Computed properties of Ba2Ag2ZrSe4S (Cm)

Ba2Ag2ZrSe4S was built from Sr2Ag2ZrS5 (C2/m; itself a constructed crystal) by replacing 80% of the S by Se in an ordered pattern, then replacing Sr by Ba.

VASP relaxed the cell in HSE06, with PBE PAW potentials (S, Se, Zr_sv, Ag, Ba_sv_GW), a 520 eV cutoff, Gaussian smearing of 0.02 eV, 25% exact exchange screened at 0.2 1/Å, and energies, forces and stresses corrected to twice the k-points along each axis by r2SCAN's change. A copy was also relaxed with r2SCAN (VASP).

Computing times, on virtual CPUs of a shared Intel Xeon server
Method | k-points | One run
HSE06 (VASP) | 3×3×3 | 11 min on 16 CPUs
r2SCAN (VASP) | 6×6×6 | 6.4 min on 4 CPUs
LAK (VASP) | 6×6×6 | 18 min on 4 CPUs
MS0 (VASP) | 6×6×6 | 5.2 min on 8 CPUs
G0W0@r2SCAN (VASP) | 3×3×3 | 58 min on 16 CPUs
evGW@r2SCAN (VASP) | 3×3×3 | 93 min on 16 CPUs
One run is the wall time to compute the 10-atom cell from scratch, at fixed geometry with those k-points, plus any analysis of its bands, orbitals and charges, which differs between methods. Semilocal runs correct the energies, forces and stresses of HSE06 (VASP) for a coarse k-mesh, and a single run's time leaves them out.

The formation energy's elemental references include the S8 molecule. The HSE06 k-mesh is coarse, which can put its gap about 0.1 eV off.

{"space_group": "Cm (No. 8)", "abc_angstrom": [13.657, 4.108, 10.883], "angles": [90, 119.93, 90], "sites": [["Se", "2a", 0.501, 0, 0.5016], ["Se", "2a", 0.839, 0, 0.7276], ["Se", "2a", 0.1638, 0, 0.2723], ["S", "2a", 0.6024, 0, 0.9534], ["Se", "2a", 0.3941, 0, 0.0499], ["Ba", "2a", 0.8446, 0, 0.2535], ["Ba", "2a", 0.1539, 0, 0.7475], ["Zr", "2a", 0.0046, 0, 0.9982], ["Ag", "2a", 0.6516, 0, 0.4195], ["Ag", "2a", 0.345, 0, 0.5764]]}

At 0 K, the machine-learned potential SevenNet-0 finds a vibration that is very soft or unstable.

Property | HSE06 | r2SCAN
Band gap (eV) | 0.93 | 0.40
Formation energy (eV/atom) | −1.460 | −1.502
Volume per atom (Å³) | 26.46 | 26.44
Harmonic-mean electron mass (m_e) | n/a | 0.517

In HSE06 the valence edge is mainly Se p and Ag d. evGW@r2SCAN tends to overestimate gaps. The self-consistent evGW@r2SCAN in the program VASP gives a band gap of 1.23 eV. PBEsol in the program VASP disagrees on the band gap, giving 0.00 eV.